Relaxed surfaces of OsPtZr2Sb2 (P-4m2)

Miller indices refer to the conventional cell with roughly a = 4.5 Å, c = 6.4 Å. A slab's termination, or an adsorbate's site, needn't be the most stable one. Unless it was free, the lattice is the bulk crystal's, which may come from another functional.

A (001) slab (4 Os, 4 Pt, 8 Sb and 8 Zr atoms), relaxed in r2SCAN with the first 10 atoms held:
24
Lattice="4.4913 0 0 0 8.9826 0 0 0 27.7456" pbc="T T F"
Sb 0 2.246 12.216
Sb 0 6.737 12.216
Zr 2.246 0 12.278
Zr 2.246 4.491 12.278
Pt 2.246 2.246 13.873
Pt 2.246 6.737 13.873
Sb 2.246 0 15.529
Zr 0 2.246 15.467
Sb 2.246 4.491 15.529
Zr 0 6.737 15.467
Pt 2.246 2.246 7.849
Sb 2.246 4.632 9.059
Zr 0 6.737 9.131
Sb 2.246 8.842 9.059
Zr 0 2.246 9.194
Os 0 4.521 10.719
Os 0 8.953 10.719
Os 0 4.498 17.036
Os 0 8.976 17.036
Zr 2.246 0.135 18.601
Zr 2.246 4.357 18.601
Sb 0 6.737 18.62
Sb 0 2.246 18.675
Pt 2.246 6.737 19.902

A (001) slab (4 Os, 4 Pt, 8 Sb and 8 Zr atoms), relaxed in r2SCAN:
24
Lattice="6.3517 0 0 0 6.3517 0 0 0 27.7456" pbc="T T F"
Pt 3.176 0 7.869
Sb 1.499 1.676 9.059
Sb 4.852 4.675 9.059
Zr 4.802 1.626 9.165
Zr 1.55 4.726 9.165
Os 0 0 10.717
Os 3.176 3.176 10.717
Sb 4.767 1.591 12.244
Sb 1.584 4.76 12.244
Zr 1.591 1.585 12.25
Zr 4.761 4.767 12.25
Pt 3.176 0 13.871
Pt 0 3.176 13.875
Sb 1.591 1.584 15.502
Zr 4.767 1.591 15.495
Zr 1.585 4.761 15.495
Sb 4.76 4.767 15.502
Os 0 0 17.029
Os 3.176 3.176 17.029
Zr 1.626 1.55 18.581
Zr 4.726 4.802 18.581
Sb 4.675 1.499 18.687
Sb 1.676 4.852 18.687
Pt 0 3.176 19.877

A (001) slab (2 Os, 2 Pt, 4 Sb and 4 Zr atoms), relaxed in r2SCAN with the first 6 atoms held:
12
Lattice="4.4913 0 0 0 4.4913 0 0 0 26.1511" pbc="T T F"
Os 0 0 10.686
Sb 2.246 0 12.216
Zr 0 2.246 12.278
Pt 2.246 2.246 13.873
Zr 2.246 0 15.467
Sb 0 2.246 15.529
Pt 2.246 2.246 7.736
Zr 2.246 0 9.117
Sb 0 2.246 9.093
Os 0 0 17.028
Zr 0 2.246 18.571
Sb 2.246 0 18.691

A (100) slab (3 Os, 3 Pt, 6 Sb and 6 Zr atoms), relaxed in r2SCAN with the first 6 atoms held:
18
Lattice="4.4913 0 0 0 6.3728 0 0 0 26.2283" pbc="T T F"
Sb 0 1.53 11.991
Pt 2.246 3.186 11.991
Zr 0 4.781 11.991
Os 0 0 14.237
Zr 2.246 1.592 14.237
Sb 2.246 4.843 14.237
Sb 0 1.57 7.383
Zr 0 4.89 7.568
Pt 2.246 3.293 7.66
Zr 2.246 1.618 9.702
Os 0 6.344 9.735
Sb 2.246 4.898 9.783
Sb 0 1.552 16.464
Pt 2.246 3.15 16.485
Zr 0 4.815 16.538
Os 0 6.313 18.549
Zr 2.246 1.481 18.659
Sb 2.246 4.685 18.95

A (101) slab (4 Os, 4 Pt, 8 Sb and 8 Zr atoms), relaxed in r2SCAN with the first 12 atoms held:
24
Lattice="4.4913 0 0 0 7.7964 0 0 0 27.8865" pbc="T T F"
Sb 2.246 1.371 11.244
Sb 0 5.166 11.171
Os 0 2.622 12.126
Pt 2.246 6.52 12.126
Zr 0 0.027 13.044
Zr 2.246 3.923 13.043
Sb 0 2.579 14.842
Sb 2.246 6.58 14.915
Os 0 0.034 15.797
Pt 2.246 3.933 15.797
Zr 2.246 1.336 16.714
Zr 0 5.236 16.715
Sb 2.246 3.976 7.696
Sb 0 7.771 7.661
Pt 2.246 1.315 8.516
Os 0 5.228 8.476
Zr 0 2.622 9.349
Zr 2.246 6.518 9.361
Sb 0 0.013 18.534
Sb 2.246 3.976 18.603
Os 0 5.237 19.418
Pt 2.246 1.353 19.533
Zr 0 2.671 20.282
Zr 2.246 6.506 20.296

A (112) slab (5 Os, 5 Pt, 10 Sb and 10 Zr atoms), relaxed in r2SCAN:
30
Lattice="6.3517 0 0 0 8.9976 0 0 0 24.0871" pbc="T T F"
Sb 4.875 8.961 7.32
Sb 4.85 4.554 7.425
Zr 1.588 4.542 7.641
Zr 1.644 8.96 7.626
Pt 3.173 2.239 7.701
Os 3.117 6.791 7.745
Zr 4.699 6.764 9.734
Pt 0.005 0.02 9.791
Zr 4.746 2.277 9.763
Os 0.037 4.501 9.808
Sb 1.517 6.725 9.805
Sb 1.55 2.303 9.854
Zr 1.581 0.03 12.043
Os 3.161 2.272 12.044
Zr 1.581 4.514 12.044
Sb 4.75 4.484 12.006
Pt 3.149 6.771 12.044
Sb 4.75 0.06 12.081
Sb 1.55 2.241 14.233
Os 0.037 0.043 14.279
Zr 4.746 2.266 14.324
Pt 0.005 4.524 14.296
Sb 1.517 6.816 14.282
Zr 4.699 6.777 14.353
Os 3.117 6.75 16.342
Zr 1.588 0.002 16.446
Pt 3.173 2.305 16.386
Zr 1.644 4.581 16.461
Sb 4.85 8.987 16.662
Sb 4.875 4.58 16.767

A (201) slab (5 Os, 5 Pt, 10 Sb and 10 Zr atoms), relaxed in r2SCAN with the first 10 atoms held:
30
Lattice="4.4913 0 0 0 13.5138 0 0 0 25.5694" pbc="T T F"
Pt 2.246 8.269 11.185
Sb 2.246 3.075 11.736
Zr 0 9.773 11.715
Os 0 4.518 12.244
Zr 2.246 6.019 12.774
Sb 0 12.718 12.753
Pt 2.246 0.766 13.303
Zr 0 2.27 13.833
Sb 2.246 9.086 13.854
Os 0 10.528 14.362
Sb 2.246 4.731 7.522
Os 0 5.998 8.173
Zr 2.246 7.556 8.604
Sb 0 0.765 8.666
Pt 2.246 2.305 9.117
Sb 2.246 10.566 9.531
Zr 0 3.829 9.585
Os 0 12.045 10.125
Zr 2.246 13.497 10.616
Sb 0 6.739 10.696
Sb 0 5.297 14.891
Zr 2.246 12.017 14.9
Pt 2.246 6.852 15.491
Sb 2.246 1.663 15.951
Zr 0 8.376 15.976
Os 0 3.037 16.437
Zr 2.246 4.548 16.935
Sb 0 11.238 17.089
Pt 2.246 12.934 17.386
Zr 0 0.854 17.909

A (113) slab (12 Os, 12 Pt, 24 Sb and 24 Zr atoms), relaxed in r2SCAN:
72
Lattice="6.3517 0 0 0 22.9248 0 0 0 25.5941" pbc="T T F"
Sb 1.794 1.555 7.734
Pt 0.133 22.378 7.707
Sb 4.878 12.805 7.936
Zr 4.781 1.387 8.08
Zr 1.693 12.696 8.208
Os 6.301 3.592 8.572
Sb 1.694 5.791 8.565
Os 3.107 14.954 8.635
Sb 4.856 17.166 8.616
Zr 4.807 5.7 8.87
Zr 1.619 17.089 8.912
Pt 6.308 7.921 9.381
Pt 3.135 19.298 9.414
Sb 4.733 21.552 9.637
Sb 1.591 10.135 9.695
Zr 4.697 10.263 9.694
Zr 1.588 21.649 9.728
Os 3.202 0.898 10.152
Os 0.025 12.338 10.246
Zr 1.521 3.129 10.504
Sb 4.688 3.096 10.582
Zr 4.701 14.573 10.577
Sb 1.512 14.518 10.659
Pt 3.17 5.342 11.001
Pt 6.35 16.766 11.063
Zr 1.552 7.531 11.433
Sb 4.713 7.591 11.518
Zr 4.73 18.964 11.456
Sb 1.526 19.016 11.551
Os 3.18 9.721 11.934
Os 6.344 21.178 11.897
Zr 4.748 0.439 12.297
Sb 1.562 0.456 12.289
Zr 1.572 11.891 12.388
Sb 4.735 11.906 12.354
Pt 6.314 2.679 12.758
Pt 3.139 14.133 12.836
Sb 1.559 4.906 13.24
Zr 4.748 4.921 13.207
Zr 1.572 16.373 13.297
Sb 4.738 16.357 13.305
Os 0.004 7.091 13.66
Os 3.168 18.559 13.697
Sb 4.702 20.721 14.043
Sb 1.537 9.221 14.076
Zr 1.554 20.773 14.138
Zr 4.727 9.281 14.161
Pt 3.174 0.046 14.531
Pt 6.345 11.47 14.593
Sb 4.688 2.294 14.935
Zr 1.526 2.24 15.017
Sb 1.512 13.717 15.012
Zr 4.697 13.683 15.09
Os 3.201 4.474 15.348
Os 0.026 15.914 15.442
Zr 1.521 6.549 15.9
Sb 4.766 6.677 15.899
Zr 4.764 18.088 15.866
Sb 1.557 18.185 15.957
Pt 3.132 8.892 16.213
Pt 6.311 20.439 16.18
Zr 1.631 11.112 16.724
Zr 4.795 22.648 16.682
Os 6.283 1.858 16.959
Sb 4.869 11.021 17.029
Os 3.125 13.221 17.022
Sb 1.68 22.571 16.978
Zr 4.869 4.117 17.386
Zr 1.605 15.425 17.514
Sb 1.703 4.007 17.659
Sb 4.97 15.257 17.86
Pt 3.309 17.359 17.887
